Relaxed point defects in MgSiN2 (Pna21)

Each is one defect in a periodic cell, named by the atoms that it adds and removes. Nearby atoms may have rearranged, and its site needn't be the most stable one. Unless it was free, the lattice is the bulk crystal's, which may come from another functional.

One interstitial N atom (Mg16N33Si16, charge -2, atomic moments summing to 0.7 μB), loosely relaxed in r2SCAN+rVV10:
65
Lattice="-5.2636 -6.4473 4.9766 5.2636 -6.4473 4.9766 -5.2636 6.4473 4.9766" pbc="T T T"
N 0.58 -2.226 2.044
N -2.045 -0.968 1.983
Si -0.365 -0.822 2.487
N -2.866 -2.612 4.115
N -0.273 -0.633 4.231
N -3.132 -5.428 4.517
N 2.066 -5.437 4.462
N -0.54 -4.157 4.547
N -3.247 0.988 4.564
Si 0.382 -5.609 4.93
Si 3.026 -4.061 4.948
Mg -4.797 -2.388 4.88
Mg 0.487 -2.407 4.945
Mg -4.77 3.975 4.907
Si -4.813 -5.627 4.985
Si -2.241 -3.984 4.951
Si -4.971 0.829 4.986
Si -2.274 2.364 5.027
Mg -2.274 -0.849 5.072
N -4.047 -1.248 6.367
N -4.955 -5.873 6.705
N 0.214 -5.808 6.657
N 2.855 -3.945 6.685
N -2.397 -3.763 6.656
N -5.291 0.801 6.692
N -2.403 2.567 6.744
N 0.556 -8.646 6.944
N -2.085 -7.465 6.964
N 0.673 -2.243 7.024
N -7.257 -1.082 6.963
N -1.83 -0.965 7.149
Mg -0.468 -3.955 7.341
Mg -3.205 0.676 7.303
Si 2.249 -8.83 7.384
Si -0.401 -7.247 7.403
Mg 2.098 -5.711 7.433
Mg -3.042 -5.602 7.366
Si -3.083 -2.323 7.432
Si -5.512 -0.887 7.377
Si -2.999 -8.878 7.465
Mg -5.856 -4.29 7.525
Si -0.2 -0.807 7.517
Mg -5.768 2.541 7.451
N -4.936 -2.64 7.603
N -0.306 -7.024 9.109
N -5.498 -0.55 9.138
N -2.855 -9.051 9.196
N -8.08 -2.652 9.19
N -2.818 -2.541 9.187
N -0.089 -0.632 9.242
N -0.577 -4.191 9.405
N -0.534 -10.683 9.488
N -3.191 -5.427 9.458
N -5.866 -4.33 9.642
Mg -4.824 -2.449 9.717
Mg -7.41 -0.801 9.836
Mg -2.099 -0.752 9.774
Mg -2.172 -7.225 9.881
Si -2.248 -3.983 9.897
Si -4.85 -5.683 9.994
N -2.384 -3.792 11.618
N -4.813 -5.856 11.718
Mg -2.866 -5.66 12.344
Mg -5.671 -4.057 12.31
Si -2.918 -8.919 12.426

One interstitial Si atom (Mg16N32Si17, charge +4), loosely relaxed in r2SCAN+rVV10:
65
Lattice="-5.2636 -6.4473 4.9766 5.2636 -6.4473 4.9766 -5.2636 6.4473 4.9766" pbc="T T T"
N 0.601 -2.243 2.093
N -2.081 -1.038 2.16
Si -0.366 -0.865 2.551
N -3.052 -2.688 4.308
N -0.24 -0.656 4.26
N -0.492 -4.178 4.47
N -3.192 1.012 4.546
N -3.117 -5.515 4.56
N 2.18 -5.413 4.558
Si 0.463 -5.596 4.921
Si -2.125 -4.141 4.887
Mg 0.553 -2.42 4.929
Mg -2.194 -0.779 4.917
Mg -4.786 4.04 4.95
Si -4.876 0.832 4.971
Si -2.282 2.416 5.007
Si -4.786 -5.741 5.054
Si 3.043 -4.03 5.127
Si -4.166 -3.131 5.612
N 0.267 -5.704 6.638
N -2.674 -3.795 6.575
N -4.977 0.615 6.689
N -2.341 2.608 6.747
N -5.014 -5.89 6.759
N 2.904 -3.855 6.805
N 0.503 -8.618 7.039
N -2.042 -7.439 6.994
N -4.644 -2.229 7.007
N 0.592 -2.242 7.045
N -2.013 -0.992 7.027
N -7.302 -1.013 7.051
Mg -5.696 2.439 7.323
Si -0.384 -7.07 7.361
Mg -3.094 -5.708 7.438
Si -5.638 -0.76 7.441
Mg -3.035 0.807 7.421
Si -2.983 -8.857 7.453
Si 2.189 -8.86 7.489
Mg 2.173 -5.665 7.458
Mg -0.406 -3.971 7.477
Si -0.324 -0.819 7.481
Mg -5.774 -4.136 7.584
Si -2.924 -2.313 7.585
Mg -0.618 -8.874 8.821
N -0.292 -6.957 9.112
N -2.668 -9.034 9.222
N -8.125 -2.6 9.236
N -2.846 -2.571 9.25
N -5.419 -0.59 9.156
N -0.244 -0.586 9.211
N -3.196 -5.403 9.488
N -5.801 -4.224 9.643
N -0.572 -4.183 9.562
N -0.269 -10.528 9.851
Mg -4.781 -2.375 9.88
Mg -7.362 -0.834 9.877
Mg -2.186 -7.104 9.989
Si -4.845 -5.698 9.959
Si -2.258 -4.023 10.003
Mg -2.13 -0.77 9.996
N -4.915 -5.905 11.68
N -2.438 -3.84 11.742
Mg -5.609 -4.086 11.831
Mg -3.055 -5.686 12.43
Si -2.991 -8.859 12.497

One interstitial Si atom (Mg16N32Si17, charge +3, atomic moments summing to 0.5 μB), loosely relaxed in r2SCAN+rVV10:
65
Lattice="-5.2636 -6.4473 4.9766 5.2636 -6.4473 4.9766 -5.2636 6.4473 4.9766" pbc="T T T"
N 0.574 -2.222 2.061
N -2.089 -1.037 2.151
Si -0.382 -0.843 2.54
N -3.064 -2.683 4.342
N -0.256 -0.649 4.255
N 2.144 -5.418 4.529
N -0.527 -4.195 4.453
N -3.109 -5.519 4.594
N -3.189 1.013 4.551
Si 0.44 -5.592 4.908
Mg -2.209 -0.793 4.94
Mg -4.785 4.055 4.932
Si -2.15 -4.12 5.029
Mg 0.494 -2.429 4.955
Si -4.875 0.833 4.991
Si -2.269 2.417 5.018
Si -4.797 -5.678 5.055
Si 3 -4.031 5.066
Si -4.366 -3.148 5.464
N 0.32 -5.718 6.635
N -4.964 0.597 6.703
N -5.03 -5.858 6.76
N -2.255 -3.828 6.754
N 2.945 -3.848 6.764
N -2.348 2.622 6.758
N -2.032 -7.444 7.009
N -4.608 -2.275 6.967
N -2.003 -0.988 7.037
N 0.507 -8.617 7.055
N 0.623 -2.24 7.065
N -7.272 -1.017 7.053
Mg -5.711 2.435 7.324
Si -3.03 -8.841 7.442
Si -0.359 -7.058 7.359
Mg -3.063 -5.649 7.41
Si -5.6 -0.795 7.445
Mg -3.032 0.793 7.418
Si 2.191 -8.866 7.512
Mg 2.215 -5.654 7.451
Mg -0.358 -3.991 7.514
Si -2.849 -2.4 7.542
Si -0.314 -0.823 7.494
Mg -5.724 -4.105 7.591
Mg -0.792 -8.826 8.722
N -0.308 -6.945 9.118
N -2.772 -9.004 9.221
N -8.11 -2.609 9.229
N -2.853 -2.568 9.244
N -5.418 -0.615 9.165
N -0.232 -0.568 9.221
N -3.2 -5.396 9.481
N -0.443 -10.558 9.596
N -0.559 -4.178 9.612
N -5.798 -4.227 9.659
Mg -4.766 -2.39 9.911
Mg -7.361 -0.836 9.881
Mg -2.219 -7.089 10.008
Si -4.842 -5.697 9.964
Si -2.262 -4.012 10.001
Mg -2.141 -0.77 9.964
N -4.886 -5.92 11.681
N -2.451 -3.841 11.743
Mg -5.603 -4.12 11.931
Si -2.963 -8.865 12.485
Mg -3.027 -5.682 12.473

N in place of one Mg atom (Mg15N33Si16, charge +1), loosely relaxed in r2SCAN+rVV10:
64
Lattice="-5.2636 -6.4473 4.9766 5.2636 -6.4473 4.9766 -5.2636 6.4473 4.9766" pbc="T T T"
N 0.592 -2.223 2.027
N -2.018 -1.007 2.012
Si -0.344 -0.809 2.489
N -2.957 -2.603 4.182
N -0.272 -0.672 4.225
N 2.057 -5.388 4.502
N -3.227 1 4.5
N -3.195 -5.452 4.586
N -0.595 -4.136 4.588
Si 0.375 -5.554 4.948
Mg 0.492 -2.414 4.938
Mg -2.208 -0.799 4.947
Si -4.906 0.801 4.902
Mg -4.8 4 4.913
Si -4.894 -5.631 4.994
Si -2.296 -4.011 5.006
Si 3.034 -4.005 4.951
Mg -4.855 -2.446 4.957
Si -2.259 2.4 4.964
N -5.028 0.608 6.619
N -5.027 -5.805 6.724
N 0.287 -5.797 6.67
N 2.918 -3.83 6.679
N -2.376 2.599 6.693
N -2.444 -3.8 6.768
N -2.036 -7.472 6.954
N -4.751 -2.203 7.015
N 0.566 -2.237 7.036
N -7.343 -1 7
N -2.101 -1.032 7.164
Si -0.388 -7.197 7.347
Si -2.99 -8.871 7.447
Si 2.404 -8.883 7.44
Mg -3.089 -5.67 7.375
Mg 2.229 -5.638 7.392
Mg -0.472 -3.992 7.365
Mg -3.108 0.8 7.392
Mg -5.653 2.408 7.44
Mg -5.712 -3.985 7.512
Si -3.133 -2.398 7.509
Si -5.666 -0.78 7.451
Si -0.37 -0.839 7.514
N -0.215 -7.117 9.071
N -5.555 -0.433 9.119
N -2.86 -9.03 9.172
N -8.146 -2.632 9.174
N -0.256 -0.628 9.232
N -0.551 -10.667 9.433
N -3.225 -5.478 9.503
N -5.888 -4.372 9.515
N -0.65 -4.216 9.459
N -3.184 -2.605 9.454
Mg -7.395 -0.845 9.848
Mg -2.16 -7.245 9.877
Mg -2.204 -0.718 9.88
Si -4.914 -5.701 9.966
Si -2.296 -4.126 10.038
N -4.495 -2.372 10.142
N -4.474 -2.197 11.562
N -5.007 -5.885 11.698
N -2.326 -3.916 11.745
Mg -5.707 -4.061 12.268
Si -2.999 -8.873 12.43
Mg -3.089 -5.702 12.449

N in place of one Mg atom (Mg15N33Si16, charge +3), loosely relaxed in r2SCAN+rVV10:
64
Lattice="-5.2636 -6.4473 4.9766 5.2636 -6.4473 4.9766 -5.2636 6.4473 4.9766" pbc="T T T"
N -2.034 -0.988 1.993
N 0.57 -2.239 2.061
Si -0.347 -0.813 2.497
N -2.951 -2.619 4.153
N -0.29 -0.675 4.222
N 2.07 -5.407 4.516
N -0.615 -4.313 4.488
N -3.188 -5.482 4.589
N -3.266 0.988 4.559
Mg -4.875 -2.48 4.885
Mg 0.459 -2.456 4.891
Mg -2.214 -0.792 4.929
Si -4.892 -5.646 4.973
Si 0.455 -5.536 5.049
Si -2.297 -4.052 4.979
Si 3.053 -3.994 4.953
Si -4.932 0.787 4.967
Si -2.272 2.389 4.989
Mg -4.806 3.995 4.962
N -5.043 -5.821 6.699
N 0.28 -5.732 6.733
N -2.391 -3.797 6.741
N 2.94 -3.832 6.681
N -5.034 0.553 6.723
N -2.398 2.608 6.716
N -2.058 -7.454 6.947
N -4.723 -2.28 6.932
N 0.582 -2.255 6.991
N -2.081 -1.014 7.12
N -7.298 -1.004 7.165
Mg -3.111 -5.658 7.348
Si 2.399 -8.853 7.417
Si -0.453 -7.111 7.389
Si -3.091 -2.372 7.386
Si -5.599 -0.909 7.411
Mg -3.081 0.812 7.39
Mg -5.696 2.397 7.377
Si -3.003 -8.866 7.469
Mg 2.242 -5.616 7.454
Mg -5.711 -4.033 7.529
Mg -0.467 -3.958 7.457
Si -0.342 -0.853 7.476
N -0.261 -7.106 9.104
N -2.862 -9.022 9.196
N -8.187 -2.663 9.196
N -0.212 -0.656 9.198
N -0.554 -10.694 9.387
N -3.313 -2.473 9.366
N -5.186 -0.901 9.361
N -3.261 -5.453 9.462
N -0.69 -4.208 9.544
N -5.899 -4.323 9.551
Mg -7.453 -0.886 9.846
Mg -2.211 -7.235 9.93
Si -4.954 -5.684 9.948
Mg -2.09 -0.64 9.886
Si -2.365 -4.127 10.036
N -4.374 -1.848 10.032
N -4.521 -1.97 11.394
N -4.979 -5.904 11.675
N -2.424 -3.891 11.719
Mg -5.73 -4.107 12.204
Si -3.01 -8.914 12.462
Mg -3.107 -5.696 12.468

N in place of one Mg atom (Mg15N33Si16, charge -1), loosely relaxed in r2SCAN+rVV10:
64
Lattice="-5.2636 -6.4473 4.9766 5.2636 -6.4473 4.9766 -5.2636 6.4473 4.9766" pbc="T T T"
N 0.566 -2.216 1.994
N -2.056 -0.985 2.024
Si -0.356 -0.801 2.465
N -2.941 -2.623 4.149
N -0.222 -0.683 4.195
N -3.175 -5.496 4.542
N -0.575 -4.193 4.477
N -3.244 0.969 4.503
N 2.076 -5.415 4.557
Si -2.268 -4.049 4.929
Mg 0.452 -2.456 4.935
Mg -2.178 -0.787 4.862
Mg -4.855 4.024 4.868
Si -4.885 -5.632 4.951
Si 0.378 -5.584 4.974
Si 3.043 -4.017 4.966
Mg -4.828 -2.449 4.956
Si -4.893 0.779 4.992
Si -2.285 2.372 4.97
N -2.375 -3.824 6.636
N -5.039 -5.797 6.688
N 0.223 -5.778 6.717
N 2.948 -3.822 6.696
N -4.994 0.597 6.711
N -2.417 2.599 6.705
N 0.553 -8.538 6.906
N -2.041 -0.971 6.943
N -4.651 -2.221 7.005
N 0.582 -2.233 7.029
N -7.288 -1.017 7.02
N -2.104 -7.425 7.075
Mg -3.103 -5.624 7.336
Mg -5.703 2.425 7.338
Si 2.313 -8.858 7.409
Mg 2.197 -5.617 7.383
Mg -3.079 0.78 7.421
Si -3.027 -8.866 7.469
Si -0.45 -7.165 7.5
Mg -5.663 -3.962 7.541
Mg -0.501 -3.974 7.467
Si -2.96 -2.399 7.45
Si -5.59 -0.834 7.49
Si -0.37 -0.807 7.457
N -2.617 -2.597 9.085
N -2.895 -9.055 9.195
N -0.264 -7.093 9.206
N -8.17 -2.649 9.185
N -0.282 -0.592 9.181
N -5.456 -0.526 9.175
N -0.549 -10.656 9.419
N -3.219 -5.439 9.453
N -5.946 -4.424 9.504
N -0.564 -4.277 9.547
Mg -2.209 -7.23 9.883
Si -4.891 -5.68 9.935
Si -2.283 -4.024 9.906
Mg -2.25 -0.807 9.871
Mg -7.241 -0.994 9.964
N -5.163 -2.289 10.571
N -2.41 -3.852 11.648
N -4.946 -5.865 11.67
Mg -5.719 -4.045 12.235
Si -2.982 -8.867 12.443
Mg -3.042 -5.692 12.416

N in place of one Mg atom (Mg15N33Si16, charge -3), loosely relaxed in r2SCAN+rVV10:
64
Lattice="-5.2636 -6.4473 4.9766 5.2636 -6.4473 4.9766 -5.2636 6.4473 4.9766" pbc="T T T"
N 0.583 -2.192 1.995
N -2.031 -0.955 2.038
Si -0.34 -0.785 2.465
N -2.766 -2.529 4.249
N -0.172 -0.718 4.194
N -3.229 -5.328 4.532
N -0.554 -4.176 4.524
N -3.289 0.995 4.524
N 2.072 -5.398 4.581
Mg -4.788 -2.372 4.738
Si -4.883 -5.574 4.945
Mg -2.136 -0.703 4.901
Mg -4.81 4.093 4.892
Si 0.365 -5.596 4.976
Si -2.241 -3.991 4.979
Si 3.035 -3.995 4.964
Mg 0.451 -2.464 4.955
Si -4.944 0.868 5
Si -2.258 2.384 5.011
N -5 -5.797 6.679
N 0.233 -5.774 6.725
N -2.354 -3.808 6.7
N 2.922 -3.792 6.688
N -5.042 0.672 6.703
N -2.505 2.534 6.757
N -4.659 -2.165 6.906
N -2.01 -7.51 7.014
N 0.568 -2.2 7.032
N -7.319 -0.994 7.014
N -2.048 -0.945 6.978
Mg -3.028 -5.684 7.237
N 0.615 -8.553 7.354
Mg 2.206 -5.597 7.409
Mg -5.642 -3.929 7.417
Si -5.61 -0.779 7.449
Mg -5.719 2.476 7.377
Si -3.016 -8.882 7.47
Si 2.281 -8.804 7.505
Si -0.362 -7.193 7.547
Mg -0.473 -3.967 7.478
Si -2.997 -2.373 7.455
Si -0.374 -0.768 7.459
Mg -3.139 0.769 7.469
N -2.757 -2.547 9.121
N -5.429 -0.474 9.096
N -2.907 -9.029 9.201
N -8.205 -2.677 9.168
N -0.278 -0.55 9.177
N -0.38 -6.96 9.255
N -6.032 -4.656 9.271
N -0.577 -10.63 9.446
N -3.21 -5.402 9.434
N -0.591 -4.157 9.555
Mg -2.249 -7.205 9.915
Si -4.85 -5.719 9.912
Si -2.321 -3.954 9.938
Mg -2.256 -0.784 9.9
Mg -6.687 -1.598 10.043
N -5.711 -3.364 10.102
N -4.95 -5.839 11.643
N -2.415 -3.799 11.688
Mg -5.644 -3.891 12.121
Si -2.996 -8.844 12.453
Mg -3.037 -5.652 12.475

N in place of one Mg atom (Mg15N33Si16, charge -5), loosely relaxed in r2SCAN+rVV10:
64
Lattice="-5.2636 -6.4473 4.9766 5.2636 -6.4473 4.9766 -5.2636 6.4473 4.9766" pbc="T T T"
N 0.599 -2.173 1.972
N -1.994 -0.979 2.034
Si -0.291 -0.712 2.555
N -1.245 1.073 3.842
N 0.19 -0.754 4.239
N -2.744 -2.477 4.269
N 2.066 -5.423 4.523
N -3.219 -5.259 4.487
N -0.544 -4.18 4.545
N -3.461 0.971 4.666
Mg -4.825 -2.319 4.766
Mg -2.007 -0.624 4.832
Si -4.848 -5.56 4.931
Si 3.049 -4.022 4.93
Si -2.135 2.234 4.896
Mg -4.692 4.091 4.884
Si 0.367 -5.623 4.989
Si -2.232 -3.956 4.984
Mg 0.526 -2.517 4.996
Si -5.083 0.895 5.075
N -4.947 -5.778 6.64
N 2.918 -3.79 6.638
N -2.349 -3.771 6.708
N -2.433 2.569 6.694
N 0.279 -5.762 6.757
N -5.159 0.716 6.786
N -4.69 -2.139 6.935
N -2.032 -0.928 6.943
N -2.004 -7.486 7.003
N -7.364 -0.976 6.979
N 0.581 -2.227 7.074
Mg -3.029 -5.652 7.261
Mg -3.16 0.804 7.346
Si -3.004 -8.886 7.435
N 0.597 -8.508 7.421
Si -0.353 -0.757 7.436
Mg -5.764 2.559 7.391
Si 2.279 -8.76 7.524
Mg -0.466 -3.968 7.506
Si -3.003 -2.322 7.451
Si -5.68 -0.766 7.49
Si -0.391 -7.142 7.602
Mg 2.327 -5.592 7.569
Mg -5.673 -3.962 7.583
N -8.055 -2.717 9.146
N -2.78 -2.445 9.124
N -2.869 -9.082 9.154
N -0.219 -0.554 9.162
N -5.496 -0.516 9.155
N -0.536 -6.915 9.302
N -0.562 -10.638 9.423
N -3.263 -5.255 9.377
N -0.644 -4.092 9.584
Mg -2.514 -7.153 9.845
Si -5.009 -5.415 9.85
Si -2.373 -3.869 9.93
Mg -2.168 -0.738 9.921
N -5.584 -3.686 10.096
Mg -6.409 -1.874 10.194
N -4.972 -5.829 11.632
N -2.471 -3.761 11.691
Mg -5.624 -3.916 12.165
Si -2.965 -8.855 12.445
Mg -3.065 -5.631 12.436

N in place of one Mg atom (Mg15N33Si16, charge +2, atomic moments summing to 0.7 μB), loosely relaxed in r2SCAN+rVV10:
64
Lattice="-5.2636 -6.4473 4.9766 5.2636 -6.4473 4.9766 -5.2636 6.4473 4.9766" pbc="T T T"
N 0.588 -2.225 2.041
N -2.019 -1.017 2.01
Si -0.343 -0.805 2.486
N -2.942 -2.606 4.185
N -0.273 -0.653 4.219
N 2.06 -5.404 4.504
N -3.216 1 4.517
N -3.198 -5.457 4.58
N -0.599 -4.184 4.561
Mg -4.85 -2.455 4.942
Mg 0.476 -2.416 4.92
Mg -2.201 -0.796 4.944
Si -4.896 0.803 4.908
Mg -4.804 4.001 4.925
Si -4.895 -5.636 4.989
Si 0.403 -5.542 4.975
Si -2.298 -4.027 4.999
Si 3.033 -4.006 4.954
Si -2.257 2.414 4.966
N -5.021 0.6 6.629
N -5.03 -5.804 6.716
N 0.29 -5.804 6.677
N 2.909 -3.838 6.679
N -2.377 2.606 6.693
N -2.437 -3.804 6.761
N -2.045 -7.464 6.966
N -4.749 -2.208 7.017
N 0.56 -2.239 7.019
N -7.347 -1.002 7.003
N -2.103 -1.033 7.168
Si 2.424 -8.897 7.446
Si -0.415 -7.174 7.371
Mg -3.103 -5.66 7.383
Mg 2.235 -5.646 7.41
Mg -0.47 -3.989 7.379
Si -5.674 -0.797 7.4
Mg -3.094 0.803 7.386
Mg -5.643 2.405 7.424
Si -2.996 -8.872 7.456
Mg -5.72 -3.995 7.496
Si -3.124 -2.397 7.479
Si -0.366 -0.838 7.502
N -0.219 -7.116 9.084
N -5.594 -0.433 9.114
N -2.867 -9.034 9.179
N -8.159 -2.631 9.171
N -0.244 -0.635 9.22
N -0.553 -10.669 9.437
N -3.227 -5.461 9.51
N -5.871 -4.326 9.513
N -0.641 -4.216 9.469
N -3.213 -2.606 9.478
Mg -2.179 -7.246 9.874
Mg -7.457 -0.851 9.868
Mg -2.171 -0.705 9.882
Si -4.918 -5.685 9.963
Si -2.275 -4.142 10.054
N -4.418 -2.309 10.152
N -4.451 -2.204 11.524
N -5.015 -5.875 11.691
N -2.318 -3.927 11.75
Mg -5.719 -4.068 12.281
Si -3.012 -8.883 12.427
Mg -3.102 -5.703 12.446

N in place of one Mg atom (Mg15N33Si16, charge +4, atomic moments summing to 0.7 μB), loosely relaxed in r2SCAN+rVV10:
64
Lattice="-5.2636 -6.4473 4.9766 5.2636 -6.4473 4.9766 -5.2636 6.4473 4.9766" pbc="T T T"
N -2.031 -0.986 1.986
N 0.574 -2.247 2.079
Si -0.349 -0.814 2.472
N -2.951 -2.615 4.15
N -0.311 -0.639 4.212
N 2.067 -5.403 4.512
N -0.616 -4.309 4.492
N -3.185 -5.474 4.588
N -3.27 0.979 4.553
Mg -4.865 -2.464 4.891
Mg 0.457 -2.47 4.88
Mg -2.238 -0.804 4.943
Si -4.878 -5.653 4.982
Si 0.453 -5.533 5.05
Si -2.295 -4.046 4.982
Si 3.037 -3.993 4.966
Si -4.943 0.789 4.964
Si -2.349 2.384 4.997
Mg -4.814 4.007 4.964
N -5.021 -5.836 6.701
N 0.275 -5.733 6.732
N -2.391 -3.79 6.742
N 2.917 -3.834 6.69
N -5.035 0.558 6.718
N -2.35 2.615 6.71
N -2.056 -7.454 6.942
N -4.72 -2.273 6.936
N 0.583 -2.235 6.979
N -2.082 -1.002 7.12
N -7.294 -1.001 7.17
Mg -3.092 -5.654 7.346
Si 2.402 -8.853 7.415
Si -0.454 -7.11 7.387
Mg 2.227 -5.626 7.442
Mg -5.707 -4.038 7.409
Mg -0.463 -3.95 7.449
Si -3.087 -2.367 7.389
Si -5.596 -0.902 7.415
Mg -3.09 0.817 7.396
Mg -5.7 2.394 7.387
Si -2.99 -8.856 7.47
Si -0.346 -0.846 7.48
N -0.262 -7.102 9.103
N -2.858 -9.02 9.194
N -8.178 -2.656 9.197
N -0.21 -0.648 9.197
N -0.553 -10.691 9.447
N -5.98 -4.474 9.434
N -3.319 -2.481 9.36
N -5.184 -0.9 9.358
N -3.249 -5.444 9.47
N -0.681 -4.2 9.539
Mg -7.451 -0.87 9.844
Mg -2.192 -7.245 9.939
Mg -2.093 -0.634 9.877
Si -4.887 -5.728 9.982
Si -2.347 -4.114 10.038
N -4.373 -1.846 10.028
N -4.527 -1.98 11.389
N -4.979 -5.876 11.688
N -2.417 -3.889 11.717
Mg -5.734 -4.125 12.35
Si -3.014 -8.901 12.455
Mg -3.088 -5.689 12.477

N in place of one Mg atom (Mg15N33Si16, charge -4, atomic moments summing to 0.7 μB), loosely relaxed in r2SCAN+rVV10:
64
Lattice="-5.2636 -6.4473 4.9766 5.2636 -6.4473 4.9766 -5.2636 6.4473 4.9766" pbc="T T T"
N 0.607 -2.202 1.941
N -1.987 -0.943 2.077
Si -0.261 -0.765 2.507
N -1.251 1.302 4.139
N 0.094 -0.724 4.2
N -2.786 -2.464 4.26
N -3.237 -5.257 4.519
N -0.565 -4.17 4.524
N -3.556 0.927 4.546
N 2.053 -5.412 4.56
Mg -4.826 -2.343 4.814
Mg -2.011 -0.595 4.813
Mg -4.76 4.119 4.849
Si -4.871 -5.54 4.949
Si 3.04 -4.009 4.949
Si -2.464 2.209 4.917
Si 0.338 -5.61 4.995
Si -2.251 -3.94 4.978
Mg 0.484 -2.488 4.986
Si -5.143 0.846 5.055
N -2.393 2.558 6.644
N -4.983 -5.762 6.678
N -2.35 -3.759 6.699
N 2.939 -3.781 6.668
N 0.242 -5.753 6.757
N -5.129 0.701 6.771
N -4.678 -2.138 6.95
N -2.031 -0.905 6.93
N -2.004 -7.512 6.975
N -7.35 -0.983 7.001
N 0.578 -2.217 7.088
Mg -3.014 -5.661 7.225
N 0.589 -8.512 7.3
Si -2.995 -8.882 7.417
Si -2.99 -2.315 7.447
Si -0.357 -0.739 7.442
Mg -3.149 0.795 7.419
Mg -5.771 2.536 7.371
Si 2.268 -8.759 7.515
Mg 2.282 -5.579 7.494
Mg -0.487 -3.962 7.514
Si -5.663 -0.772 7.497
Si -0.402 -7.159 7.579
Mg -5.637 -3.93 7.669
N -2.906 -9.09 9.139
N -2.72 -2.454 9.113
N -8.084 -2.7 9.178
N -5.493 -0.515 9.159
N -0.248 -0.524 9.17
N -0.528 -6.991 9.288
N -0.579 -10.623 9.415
N -3.184 -5.343 9.375
N -0.643 -4.115 9.59
Mg -2.452 -7.201 9.872
Si -4.91 -5.445 9.879
Si -2.371 -3.896 9.922
Mg -2.193 -0.736 9.937
N -5.177 -3.632 9.96
Mg -6.314 -1.946 10.2
N -4.929 -5.832 11.634
N -2.469 -3.759 11.687
Mg -5.578 -3.942 12.137
Si -2.968 -8.846 12.457
Mg -3.038 -5.64 12.475

N in place of one Si atom (Mg16N33Si15, charge +1), loosely relaxed in r2SCAN+rVV10:
64
Lattice="-5.2636 -6.4473 4.9766 5.2636 -6.4473 4.9766 -5.2636 6.4473 4.9766" pbc="T T T"
N 0.594 -2.261 2.041
N -2.062 -1.016 2.019
Si -0.369 -0.846 2.391
N -0.203 -0.587 4.116
N -2.907 -2.59 4.229
N 2.009 -5.467 4.534
N -0.683 -4.276 4.531
N -3.428 -5.489 4.578
N -3.2 0.983 4.553
Mg 0.453 -2.453 4.894
Mg -4.826 -2.429 4.936
Mg -2.149 -0.785 4.921
Mg -4.803 4.016 4.914
N -4.922 -5.665 4.988
Si 0.315 -5.663 4.996
Si 2.998 -4.126 5.019
Si -2.361 -4.016 5.018
Si -4.896 0.805 4.994
Si -2.246 2.397 4.972
N -5.005 -5.826 6.493
N 0.234 -5.828 6.725
N 2.882 -3.864 6.725
N -2.414 -3.832 6.732
N -5.022 0.615 6.722
N -2.334 2.586 6.704
N 0.556 -8.675 7.037
N -2.071 -7.457 7.035
N -4.685 -2.204 7.032
N -7.337 -1.006 7.022
N 0.559 -2.195 7.076
N -2.027 -0.98 7.08
Mg -3.082 -5.668 7.381
Mg 2.165 -5.676 7.437
Mg -5.689 -4.011 7.359
Mg -0.469 -4.01 7.425
Mg -3.094 0.799 7.398
Mg -5.739 2.414 7.4
Si -2.97 -8.896 7.463
Si 2.245 -8.866 7.468
Si -0.382 -7.258 7.483
Si -3.003 -2.394 7.498
Si -5.652 -0.807 7.48
Si -0.339 -0.737 7.479
N -2.794 -9.122 9.199
N -0.262 -7.065 9.209
N -8.152 -2.627 9.203
N -2.87 -2.584 9.222
N -5.575 -0.63 9.213
N -0.186 -0.44 9.3
N -3.193 -5.431 9.475
N -5.83 -4.231 9.46
N -0.569 -4.216 9.526
N -0.475 -10.849 9.564
Mg -2.189 -7.239 9.888
Si -4.872 -5.62 9.909
Mg -4.832 -2.434 9.897
Mg -7.507 -0.817 9.919
Mg -2.197 -0.763 9.893
Si -2.258 -4.028 9.963
N -4.995 -5.817 11.638
N -2.403 -3.853 11.697
Mg -3.097 -5.665 12.384
Mg -5.677 -4.042 12.397
Si -2.998 -8.869 12.458

N in place of one Si atom (Mg16N33Si15, charge -1), loosely relaxed in r2SCAN+rVV10:
64
Lattice="-5.2636 -6.4473 4.9766 5.2636 -6.4473 4.9766 -5.2636 6.4473 4.9766" pbc="T T T"
N 0.543 -2.273 2.007
N -2.113 -1.034 2.039
Si -0.43 -0.906 2.454
N -2.842 -2.623 4.213
N -0.286 -0.586 4.166
N 2.055 -5.427 4.545
N -3.206 0.999 4.544
N -2.827 -5.541 4.562
N -0.465 -4.143 4.59
Mg -4.773 -2.434 4.915
Mg -2.2 -0.785 4.934
Mg -4.825 3.969 4.916
Si 0.377 -5.625 4.986
Si -2.188 -4.06 4.977
Si 2.924 -3.952 4.984
Mg 0.395 -2.35 5.007
Si -4.895 0.805 4.984
Si -2.247 2.408 4.98
N -5.051 -5.936 5.072
N -5.101 -5.982 6.495
N 0.233 -5.858 6.711
N -2.346 -3.794 6.709
N 2.768 -3.843 6.735
N -5.011 0.621 6.713
N -2.365 2.602 6.714
N 0.564 -8.697 7.008
N -2.063 -7.491 7.049
N -4.657 -2.212 7.01
N -7.305 -1.022 7.006
Mg -3.092 -5.666 7.136
Mg -5.729 -4.034 7.127
N 0.548 -2.158 7.14
N -2.044 -0.957 7.083
Mg 2.159 -5.671 7.421
Mg -0.433 -4.023 7.4
Mg -3.092 0.819 7.439
Si -3.038 -8.879 7.482
Si 2.24 -8.907 7.464
Si -0.376 -7.286 7.478
Si -2.986 -2.405 7.487
Si -5.618 -0.818 7.466
Si -0.367 -0.727 7.531
Mg -5.73 2.409 7.46
N -3.046 -9.004 9.208
N -0.235 -7.067 9.2
N -8.15 -2.607 9.226
N -2.873 -2.613 9.209
N -5.443 -0.637 9.189
N -3.224 -5.447 9.419
N -5.85 -4.238 9.42
N -0.306 -0.605 9.361
N -0.724 -10.39 9.549
N -0.578 -4.247 9.495
Mg -2.19 -7.243 9.85
Si -4.892 -5.618 9.918
Si -2.269 -4.065 9.935
Mg -4.815 -2.482 9.87
Mg -7.359 -0.853 9.921
Mg -2.277 -0.78 9.926
N -4.993 -5.797 11.686
N -2.386 -3.877 11.67
Si -3.006 -8.845 12.483
Mg -3.062 -5.67 12.513
Mg -5.719 -4.018 12.525
